Relaxed structures: Im-3m Na(100) on I4/mmm In(001)

8 cells of Na(100) on 13 of In(001), with [011] along [320]; the film is strained by +0.8% and +0.8% in the plane and −0.5% along its normal. The learned potential PET-MAD placed the film on the substrate, for up to three pairs of terminations. DFT then relaxed up to 6 Å on each side of the interface, with the rest of the substrate held and the rest of the film rigid, and the same atoms of each slab alone.

The interface (In65Na48), relaxed in r2SCAN+rVV10:
113
Lattice="-9.921 -6.614 0 6.614 -9.921 0 0 0 35.84" pbc="T T F"
In -3.306 -13.229 7.109
In 0.001 -13.229 7.109
In -6.613 -9.922 7.109
In -3.306 -9.922 7.109
In 0.001 -9.922 7.109
In 3.308 -9.922 7.109
In -6.613 -6.615 7.109
In -3.306 -6.615 7.109
In 0.001 -6.615 7.109
In 3.308 -6.615 7.109
In -3.306 -3.308 7.109
In 0.001 -3.308 7.109
In 0.001 -0.001 7.109
In -1.652 -14.887 9.466
In -4.959 -11.58 9.466
In -1.652 -11.58 9.466
In 1.654 -11.58 9.466
In -8.266 -8.273 9.466
In -4.959 -8.273 9.466
In -1.652 -8.273 9.466
In 1.654 -8.273 9.466
In 4.961 -8.273 9.466
In -4.959 -4.966 9.466
In -1.652 -4.966 9.466
In 1.654 -4.966 9.466
In -1.652 -1.659 9.466
In -3.307 -13.228 11.823
In 0 -13.228 11.823
In -6.614 -9.921 11.823
In -3.307 -9.921 11.823
In 0 -9.921 11.823
In 3.307 -9.921 11.823
In -6.614 -6.614 11.823
In -3.307 -6.614 11.823
In 0 -6.614 11.823
In 3.307 -6.614 11.823
In -3.307 -3.307 11.823
In 0 -3.307 11.823
In 0 0 11.823
In -1.498 -14.802 14.189
In -5.015 -11.52 14.213
In -1.586 -8.418 14.193
In -8.208 -8.335 14.209
In -5.022 -8.327 14.214
In 4.784 -8.344 14.22
In 1.717 -4.903 14.219
In -1.742 -4.786 14.205
In -1.599 -11.629 14.283
In 1.575 -8.307 14.287
In -4.903 -4.929 14.291
In -1.693 -1.579 14.3
In 1.655 -11.583 14.638
In -3.619 -13.315 16.264
In -3.22 -6.968 16.283
In -9.546 -6.534 16.275
In -0.099 -6.258 16.274
In -3.269 -10.2 16.668
In 3.018 -6.667 16.67
In -6.324 -6.583 16.688
In -0.045 -3.026 16.684
In -6.608 -9.931 16.773
In -0.456 -11.326 17.173
In 1.918 -9.503 17.153
In -5.238 -3.759 17.168
In -2.874 -1.943 17.174
Na -1.511 -14.155 18.322
Na 4.819 -9.02 18.259
Na -0.896 -8.42 18.288
Na -2.412 -4.829 18.311
Na -4.985 -12.068 18.854
Na -4.482 -8.315 18.875
Na -8.227 -7.815 18.874
Na 1.183 -4.935 18.868
Na 1.643 -11.587 19.793
Na -2.159 -10.941 20.187
Na 2.3 -7.787 20.175
Na -5.598 -5.482 20.2
Na -1.164 -2.29 20.175
Na -6.602 -9.944 20.946
Na -3.331 -14.919 21.032
Na -1.651 -6.635 21.032
Na -0.665 -13.181 22.605
Na 3.94 -10.01 22.615
Na 0.065 -9.287 22.61
Na -3.373 -3.971 22.609
Na -5.006 -12.436 22.658
Na -4.122 -8.325 22.669
Na -8.228 -7.454 22.66
Na 0.811 -4.927 22.658
Na -3.314 -14.9 24.997
Na 1.647 -11.593 24.997
Na -2.487 -10.766 24.997
Na -6.621 -9.939 24.997
Na 2.473 -7.459 24.997
Na -1.66 -6.632 24.997
Na -5.794 -5.806 24.997
Na -0.834 -2.499 24.997
Na -0.846 -13.261 27.068
Na -4.979 -12.434 27.068
Na 4.115 -9.954 27.068
Na -0.019 -9.127 27.068
Na -4.153 -8.301 27.068
Na -8.286 -7.474 27.068
Na 0.808 -4.994 27.068
Na -3.326 -4.167 27.068
Na -3.326 -14.911 29.147
Na 1.635 -11.604 29.147
Na -2.499 -10.777 29.147
Na -6.633 -9.95 29.147
Na 2.462 -7.47 29.147
Na -1.672 -6.643 29.147
Na -5.806 -5.816 29.147
Na -0.845 -2.509 29.147

The strained slab of Im-3m Na(100) alone (Na48), relaxed in r2SCAN+rVV10:
48
Lattice="-9.921 -6.614 0 6.614 -9.921 0 0 0 24" pbc="T T F"
Na -0.839 -13.247 6.457
Na -4.973 -12.42 6.457
Na 4.121 -9.94 6.457
Na -0.012 -9.113 6.457
Na -4.146 -8.286 6.457
Na -8.28 -7.46 6.457
Na 0.814 -4.979 6.457
Na -3.319 -4.152 6.457
Na -3.321 -14.901 8.636
Na 1.64 -11.594 8.636
Na -2.494 -10.767 8.636
Na -6.628 -9.94 8.636
Na 2.466 -7.46 8.636
Na -1.667 -6.633 8.636
Na -5.801 -5.806 8.636
Na -0.841 -2.499 8.636
Na -0.841 -13.248 10.807
Na -4.974 -12.421 10.807
Na 4.12 -9.941 10.807
Na -0.014 -9.114 10.807
Na -4.148 -8.287 10.807
Na -8.281 -7.46 10.807
Na 0.813 -4.98 10.807
Na -3.321 -4.153 10.807
Na -3.32 -14.9 13.049
Na 1.641 -11.593 13.049
Na -2.493 -10.766 13.049
Na -6.627 -9.94 13.049
Na 2.467 -7.459 13.049
Na -1.666 -6.633 13.049
Na -5.8 -5.806 13.049
Na -0.84 -2.499 13.049
Na -0.851 -13.261 15.12
Na -4.985 -12.435 15.12
Na 4.109 -9.954 15.12
Na -0.025 -9.128 15.12
Na -4.158 -8.301 15.12
Na -8.292 -7.474 15.12
Na 0.802 -4.994 15.12
Na -3.332 -4.167 15.12
Na -3.332 -14.911 17.199
Na 1.629 -11.604 17.199
Na -2.505 -10.777 17.199
Na -6.638 -9.95 17.199
Na 2.456 -7.47 17.199
Na -1.678 -6.643 17.199
Na -5.812 -5.817 17.199
Na -0.851 -2.51 17.199
